Relaxed surfaces of TaN (P-62m)

Miller indices refer to the conventional cell with roughly a = 5.2 Å, c = 2.9 Å. A slab's termination, or an adsorbate's site, needn't be the most stable one. Unless it was free, the lattice is the bulk crystal's, which may come from another functional.

A (10-11) slab (9 N and 9 Ta atoms), relaxed in RPBE:
18
Lattice="5.252 0 0 2.626 5.4132 0 0 0 21.7663" pbc="T T F"
N 4.258 3.197 7.549
Ta 5.222 4.841 8.13
N 2.02 1.539 8.393
Ta 5.25 1.698 8.438
Ta 2.596 3.575 8.792
N 4.248 0.136 9.378
N 4.232 4.677 9.932
Ta 2.631 1.117 10.481
N 2.078 3.183 10.883
Ta 5.283 3.183 10.883
Ta 2.631 5.249 11.285
N 4.232 1.689 11.834
N 1.622 0.817 12.388
Ta 2.596 2.79 12.975
Ta 5.25 4.668 13.329
N 7.272 4.826 13.373
Ta 5.222 1.525 13.636
N 4.258 3.168 14.217

A (10-11) slab with CO added as an adsorbate (1 C, 9 N, 1 O and 9 Ta atoms), relaxed in RPBE with the first 10 atoms held:
20
Lattice="5.252 0 0 2.626 5.4132 0 0 0 21.7663" pbc="T T F"
N 4.258 3.197 6.299
Ta 5.222 4.841 6.88
N 2.02 1.539 7.143
Ta 5.25 1.698 7.188
Ta 2.596 3.575 7.542
N 4.248 0.136 8.128
N 4.232 4.677 8.682
Ta 2.631 1.117 9.231
N 2.078 3.183 9.633
Ta 5.283 3.183 9.633
Ta 2.629 5.266 10.045
N 4.218 1.689 10.566
N 1.654 0.821 11.14
Ta 2.65 2.799 11.704
Ta 5.274 4.662 12.062
N 7.279 4.812 12.094
Ta 5.338 1.522 12.465
N 4.296 3.169 12.948
C 1.13 1.335 14.336
O 1.627 1.297 15.389

A (10-11) slab with CO added as an adsorbate (1 C, 9 N, 1 O and 9 Ta atoms), relaxed in RPBE with the first 10 atoms held:
20
Lattice="5.252 0 0 2.626 5.4132 0 0 0 21.7663" pbc="T T F"
N 4.258 3.197 6.299
Ta 5.222 4.841 6.88
N 2.02 1.539 7.143
Ta 5.25 1.698 7.188
Ta 2.596 3.575 7.542
N 4.248 0.136 8.128
N 4.232 4.677 8.682
Ta 2.631 1.117 9.231
N 2.078 3.183 9.633
Ta 5.283 3.183 9.633
Ta 2.625 5.231 10.037
N 4.219 1.683 10.583
N 1.611 0.82 11.11
Ta 2.675 2.742 11.801
Ta 5.309 4.697 12.024
N 7.305 4.812 12.103
Ta 5.307 1.508 12.444
N 4.424 3.227 12.938
C 1.969 1.854 13.574
O 1.166 1.185 14.286
